Relaxed crystal structures

KZrSe2F (P21/m), relaxed in r2SCAN+rVV10:
{"group": "P2_1/m", "cell": {"a": 7.549, "b": 3.876, "c": 8.907, "beta": 108.09}, "sites": [["K", "2e", 0.1884, 0.25, 0.299], ["Zr", "2e", 0.3237, 0.25, 0.8178], ["Se", "2e", 0.6545, 0.25, 0.3764], ["Se", "2e", 0.6998, 0.25, 0.9691], ["F", "2e", 0.0457, 0.25, 0.7493]]}

ZrRhSb (F-43m), relaxed in r2SCAN+rVV10:
{"group": "F-43m", "cell": {"a": 6.277}, "sites": [["Zr", "4a", 0, 0, 0], ["Sb", "4b", 0.5, 0.5, 0.5], ["Rh", "4c", 0.25, 0.25, 0.25]]}

ZrPtGe (F-43m), relaxed in r2SCAN+rVV10:
{"group": "F-43m", "cell": {"a": 6.152}, "sites": [["Zr", "4a", 0, 0, 0], ["Ge", "4b", 0.5, 0.5, 0.5], ["Pt", "4c", 0.25, 0.25, 0.25]]}

ZrRhAs (F-43m), relaxed in r2SCAN+rVV10:
{"group": "F-43m", "cell": {"a": 6.055}, "sites": [["Zr", "4a", 0, 0, 0], ["As", "4b", 0.5, 0.5, 0.5], ["Rh", "4c", 0.25, 0.25, 0.25]]}

Cs2Cu2ZrTe4 (C222), relaxed in r2SCAN:
{"group": "C222", "cell": {"a": 6.294, "b": 15.537, "c": 6.294}, "sites": [["Zr", "2a", 0, 0, 0], ["Cu", "2b", 0, 0.5, 0], ["Cu", "2d", 0, 0, 0.5], ["Cs", "4k", 0.25, 0.25, 0.7501], ["Te", "8l", 0.2576, 0.0958, 0.2575]]}

K2Ag2ZrTe4 (C222), relaxed in r2SCAN+rVV10:
{"group": "C222", "cell": {"a": 6.399, "b": 14.571, "c": 6.391}, "sites": [["Zr", "2a", 0, 0, 0], ["Ag", "2b", 0, 0.5, 0], ["Ag", "2d", 0, 0, 0.5], ["K", "4k", 0.25, 0.25, 0.7493], ["Te", "8l", 0.2448, 0.1135, 0.2447]]}

BaAg2ZrTe4 (I-42m), relaxed in r2SCAN:
{"group": "I-42m", "cell": {"a": 7.791, "c": 9.147}, "sites": [["Ba", "2a", 0, 0, 0], ["Zr", "2b", 0, 0, 0.5], ["Ag", "4d", 0, 0.5, 0.25], ["Te", "8i", 0.2047, 0.2047, 0.3271]]}

K2Au2ZrTe4 (C222), relaxed in r2SCAN+rVV10:
{"group": "C222", "cell": {"a": 6.297, "b": 14.535, "c": 6.294}, "sites": [["Zr", "2a", 0, 0, 0], ["Au", "2b", 0, 0.5, 0], ["Au", "2d", 0, 0, 0.5], ["K", "4k", 0.25, 0.25, 0.7507], ["Te", "8l", 0.2502, 0.1134, 0.25]]}

K2Au2ZrTe4 (C2/m), relaxed in r2SCAN+rVV10:
{"group": "C2/m", "cell": {"a": 15.973, "b": 4.267, "c": 8.282, "beta": 110.79}, "sites": [["Zr", "2a", 0, 0, 0], ["Te", "4i", 0.4907, 0, 0.2405], ["Te", "4i", 0.1923, 0, 0.2079], ["Au", "4i", 0.3152, 0, 0.0176], ["K", "4i", 0.8663, 0, 0.4133]]}

K2Au2ZrTe4 (P42/mcm), relaxed in r2SCAN+rVV10:
{"group": "P4_2/mcm", "cell": {"a": 6.288, "c": 14.63}, "sites": [["Zr", "2b", 0, 0, 0.25], ["Au", "4e", 0, 0.5, 0.25], ["K", "4j", 0.2489, 0.2489, 0.5], ["Te", "8o", 0.2502, 0.2502, 0.137]]}

K2Au2ZrTe4 (C2), relaxed in r2SCAN+rVV10:
{"group": "I2", "cell": {"a": 9.425, "b": 9.177, "c": 7.159, "beta": 100.58}, "sites": [["Zr", "2a", 0, 0, 0], ["Au", "4c", 0.1338, -0.0142, 0.4454], ["Te", "4c", 0.2027, 0.1817, 0.2087], ["Te", "4c", 0.1578, 0.8379, 0.7758], ["K", "4c", 0.9827, 0.4838, 0.2461]]}
